Relaxed point defects in Cu3VTe4 (P-43m)

Each is one defect in a periodic cell, named by the atoms that it adds and removes. Nearby atoms may have rearranged, and its site needn't be the most stable one. Unless it was free, the lattice is the bulk crystal's, which may come from another functional.

One interstitial Cu atom (Cu19Te24V6, charge +1), relaxed in r2SCAN+rVV10:
49
Lattice="-5.846 -5.846 5.846 -5.846 5.846 5.846 -5.846 0 -11.692" pbc="T T T"
Cu -8.771 -0.008 -8.764
Te -10.224 -1.476 -7.266
Te -7.287 1.433 -7.28
Cu -8.781 2.92 -5.86
Cu -8.727 -2.957 -5.82
Te -10.295 -4.382 -4.396
Te -7.286 -1.394 -4.407
Te -4.41 1.438 -4.403
Te -10.257 1.452 -4.411
Cu -11.71 -2.904 -2.894
V -8.765 -2.909 -2.924
Cu -8.784 0.017 -2.912
Cu -2.924 -0.009 -2.924
V -14.606 2.915 -2.925
Cu -11.683 2.939 -2.927
V -8.757 2.935 -2.943
Te -4.421 -1.478 -1.466
Te -13.082 1.399 -1.461
Te -10.222 4.434 -1.479
Te -7.289 -4.384 -1.398
Te -10.254 -1.43 -1.434
Te -7.282 1.459 -1.447
Cu -8.79 -2.9 0.018
Cu -8.777 2.936 -0.018
Cu -12.956 1.282 1.263
Te -13.089 -1.456 1.388
Te -7.271 -1.447 1.446
Te -10.232 1.395 1.388
Te -4.414 1.43 1.445
Te -7.289 4.394 1.435
Cu -11.679 -2.915 2.928
V -8.761 -2.925 2.927
Cu -5.844 -2.936 2.936
Cu -14.569 0.04 2.879
Cu -8.764 -0.014 2.93
Cu -11.716 2.886 2.878
V -8.766 2.912 2.91
Cu -5.847 2.915 2.922
V -2.925 2.92 2.919
Te -7.289 -4.417 4.413
Te -10.246 -1.446 4.418
Te -7.286 1.438 4.404
Te -4.416 4.399 4.406
Cu -8.773 2.914 5.841
Cu -8.772 -2.936 5.851
Te -7.289 -1.448 7.278
Te -10.252 1.437 7.292
Te -7.294 4.399 7.279
Cu -8.775 -0.016 8.768

One Cu vacancy (Cu17Te24V6, charge -1), relaxed in r2SCAN+rVV10:
47
Lattice="-5.846 -5.846 5.846 -5.846 5.846 5.846 -5.846 0 -11.692" pbc="T T T"
Te -7.288 -1.436 -10.244
V -8.766 -2.92 -8.764
Cu -8.77 0.017 -8.749
Te -7.243 1.523 -7.369
Te -10.242 -1.452 -7.268
Cu -8.771 2.903 -5.874
Cu -8.763 -2.942 -5.818
Te -7.254 -1.421 -4.431
Te -10.248 1.438 -4.404
Te -4.396 1.455 -4.418
Te -10.291 -4.321 -4.323
Te -13.1 -1.515 -4.332
V -8.729 -2.921 -2.927
Cu -8.766 -0.021 -2.915
Cu -2.922 0 -2.925
Cu -11.691 2.917 -2.92
V -8.762 2.927 -2.934
Te -10.276 -1.516 -1.515
Te -4.404 -1.449 -1.441
Te -13.135 1.434 -1.439
Te -7.281 1.443 -1.444
Te -10.242 4.409 -1.448
Cu -8.755 -2.906 -0.027
Cu -8.769 2.918 -0.005
Te -13.136 -1.448 1.417
Te -7.279 -1.438 1.44
Te -10.254 1.439 1.434
Te -4.431 1.421 1.425
Te -7.282 4.4 1.438
Cu -11.693 -2.923 2.913
V -8.764 -2.915 2.92
Cu -5.841 -2.923 2.931
Cu -14.609 0.018 2.899
Cu -8.77 -0.003 2.924
Cu -11.694 2.917 2.92
V -8.764 2.921 2.92
Cu -5.841 2.917 2.926
V -2.952 2.925 2.922
Te -7.292 -4.394 4.415
Te -10.255 -1.444 4.406
Te -13.102 1.418 4.421
Te -7.284 1.439 4.412
Te -4.432 4.421 4.43
Cu -8.773 -2.909 5.871
Cu -8.765 2.919 5.851
Te -10.253 1.442 7.291
Cu -8.769 -0.023 8.76

One V vacancy (Cu18Te24V5, charge -5), relaxed in r2SCAN+rVV10:
47
Lattice="-5.846 -5.846 5.846 -5.846 5.846 5.846 -5.846 0 -11.692" pbc="T T T"
Te -7.266 -1.423 -10.258
Te -10.221 -1.469 -7.262
Te -7.273 1.488 -7.321
Te -10.253 4.406 -7.27
Cu -8.768 2.91 -5.829
Cu -8.766 -2.903 -5.698
Te -10.352 -4.509 -4.518
Te -7.147 -1.322 -4.536
Te -13.107 -1.468 -4.364
Te -10.219 1.392 -4.358
Cu -11.544 -2.927 -2.928
Cu -6.001 -2.923 -2.926
Cu -8.767 -0.211 -2.926
Cu -14.613 0.007 -2.923
Cu -2.924 0.006 -2.926
Cu -11.682 2.917 -2.919
V -8.765 2.934 -2.925
Cu -5.859 2.914 -2.926
Te -4.43 -1.476 -1.491
Te -7.324 1.39 -1.482
Te -10.228 4.436 -1.462
Te -13.169 1.492 -1.415
Te -10.383 -1.331 -1.316
Cu -8.768 -2.912 -0.14
Cu -8.77 2.913 -0.014
Te -10.222 -4.356 1.416
Te -7.315 -1.461 1.414
Te -4.428 1.419 1.413
Te -7.276 4.412 1.419
Te -13.153 -1.41 1.459
Te -10.267 1.49 1.48
V -8.764 -2.919 2.93
Cu -5.846 -2.903 2.92
Cu -8.763 0.004 2.922
Cu -2.928 0.003 2.924
Cu -14.615 0.125 2.921
V -8.731 2.924 2.93
Cu -5.843 2.911 2.922
V -2.945 2.921 2.904
Te -7.266 -4.402 4.419
Te -10.267 -1.433 4.408
Te -7.262 1.422 4.432
Te -13.031 1.335 4.514
Cu -8.763 2.94 5.837
Cu -8.769 -2.914 5.85
Te -10.268 1.446 7.267
V -8.766 2.93 8.748

Cu in place of one V atom (Cu19Te24V5, charge -4), relaxed in r2SCAN+rVV10:
48
Lattice="-5.846 -5.846 5.846 -5.846 5.846 5.846 -5.846 0 -11.692" pbc="T T T"
Cu -8.769 -0.003 -8.765
Te -10.22 -1.472 -7.258
Te -7.266 1.485 -7.321
Te -10.251 4.397 -7.272
Cu -8.763 2.91 -5.827
Cu -8.762 -2.899 -5.667
Te -10.371 -4.516 -4.529
Te -7.137 -1.299 -4.543
Te -13.107 -1.471 -4.369
Te -10.22 1.394 -4.361
Te -13.118 4.408 -4.412
Cu -11.526 -2.919 -2.924
Cu -8.763 -2.914 -2.915
Cu -6.021 -2.919 -2.933
Cu -8.766 -0.217 -2.925
Cu -14.607 0 -2.917
Cu -2.931 -0.002 -2.928
Cu -11.682 2.914 -2.916
V -8.765 2.933 -2.923
Cu -5.859 2.908 -2.929
Te -4.432 -1.482 -1.484
Te -7.321 1.392 -1.475
Te -10.222 4.441 -1.469
Te -13.17 1.491 -1.407
Te -10.395 -1.309 -1.308
Cu -8.766 -2.905 -0.169
Cu -8.776 2.912 -0.015
Te -10.219 -4.359 1.408
Te -7.31 -1.463 1.414
Te -4.424 1.415 1.421
Te -7.281 4.402 1.423
Te -13.159 -1.405 1.469
Te -10.273 1.485 1.478
V -8.763 -2.923 2.924
Cu -5.845 -2.909 2.923
Cu -8.769 -0.003 2.919
Cu -14.615 0.172 2.922
V -8.738 2.917 2.931
Cu -5.845 2.906 2.924
V -2.941 2.917 2.906
Te -7.275 -4.41 4.411
Te -10.262 -1.447 4.408
Te -7.267 1.415 4.426
Te -13.007 1.326 4.53
Cu -8.768 2.926 5.837
Cu -8.766 -2.925 5.853
Te -10.261 1.437 7.279
V -8.766 2.927 8.755
